Relaxed crystal structures

Na2W3O10 (I4/mmm), relaxed in r2SCAN:
{"group": "I4/mmm", "cell": {"a": 3.82, "c": 24.995}, "sites": [["Na", "4e", 0, 0, 0.4134], ["W", "2a", 0, 0, 0], ["W", "4e", 0, 0, 0.1663], ["O", "4c", 0, 0.5, 0], ["O", "4e", 0, 0, 0.0745], ["O", "4e", 0, 0, 0.2337], ["O", "8g", 0, 0.5, 0.1529]]}

Na2W2Re2O13 (I4/mmm), relaxed in r2SCAN:
{"group": "I4/mmm", "cell": {"a": 3.78, "c": 32.75}, "sites": [["Na", "4e", 0, 0, 0.3773], ["Re", "4e", 0, 0, 0.0575], ["W", "4e", 0, 0, 0.1854], ["O", "2a", 0, 0, 0], ["O", "4e", 0, 0, 0.1138], ["O", "4e", 0, 0, 0.2368], ["O", "8g", 0, 0.5, 0.0574], ["O", "8g", 0, 0.5, 0.1742]]}

Na2V2B2O9 (P-3), relaxed in r2SCAN:
{"group": "P-3", "cell": {"a": 5.178, "c": 7.954}, "sites": [["Na", "2d", "1/3", "2/3", 0.8121], ["B", "2c", 0, 0, 0.1768], ["V", "2d", "1/3", "2/3", 0.3257], ["O", "1a", 0, 0, 0], ["O", "2d", "1/3", "2/3", 0.5282], ["O", "6g", 0.1726, 0.3095, 0.24]]}

Na2V2B2O9 (R-3), relaxed in r2SCAN:
{"group": "R-3", "cell": {"a": 5.025, "c": 26.87}, "sites": [["Na", "6c", 0, 0, 0.367], ["B", "6c", 0, 0, 0.0534], ["V", "6c", 0, 0, 0.7634], ["O", "3a", 0, 0, 0], ["O", "6c", 0, 0, 0.8221], ["O", "18f", 0.307, 0.2391, 0.0707]]}
